Relaxed structures: K2GeCl6

In K2GeCl6, a fraction x of the K atoms was replaced by Cs. Every composition used one cell of 9 atoms with 2 of these sites, and the atoms and the lattice relaxed.

K2GeCl6 (I4/m), relaxed in r2SCAN+D3(BJ)-ATM (our DFT code):
{"group": "I4/m", "cell": {"a": 6.821, "c": 9.791}, "sites": [["Cl", "4e", 0, 0, 0.2356], ["Cl", "8h", 0.2182, 0.2574, 0], ["Ge", "2a", 0, 0, 0], ["K", "4d", 0, 0.5, 0.25]]}

CsKGeCl6 (F-43m), relaxed in PBEsol (our DFT code):
{"group": "F-43m", "cell": {"a": 9.992}, "sites": [["Cl", "24f", 0, 0, 0.2312], ["Cs", "4d", 0.25, 0.25, 0.75], ["Ge", "4a", 0, 0, 0], ["K", "4c", 0.25, 0.25, 0.25]]}

CsKGeCl6 (F-43m), relaxed in r2SCAN+D3(BJ)-ATM (our DFT code):
{"group": "F-43m", "cell": {"a": 9.985}, "sites": [["Cl", "24f", 0, 0, 0.2315], ["Cs", "4d", 0.25, 0.25, 0.75], ["Ge", "4a", 0, 0, 0], ["K", "4c", 0.25, 0.25, 0.25]]}

CsKGeCl6 (F-43m), relaxed in TM (VASP):
{"group": "F-43m", "cell": {"a": 9.884}, "sites": [["Cl", "24f", 0, 0, 0.2339], ["Cs", "4c", 0.25, 0.25, 0.25], ["Ge", "4a", 0, 0, 0], ["K", "4d", 0.25, 0.25, 0.75]]}

Cs2GeCl6 (Fm-3m), relaxed in r2SCAN (our DFT code):
{"group": "Fm-3m", "cell": {"a": 10.342}, "sites": [["Cl", "24e", 0, 0, 0.2241], ["Cs", "8c", 0.25, 0.25, 0.25], ["Ge", "4a", 0, 0, 0]]}

Cs2GeCl6 (Fm-3m), relaxed in r2SCAN+D3(BJ)-ATM (our DFT code):
{"group": "Fm-3m", "cell": {"a": 10.232}, "sites": [["Cl", "24e", 0, 0, 0.2263], ["Cs", "8c", 0.25, 0.25, 0.25], ["Ge", "4a", 0, 0, 0]]}
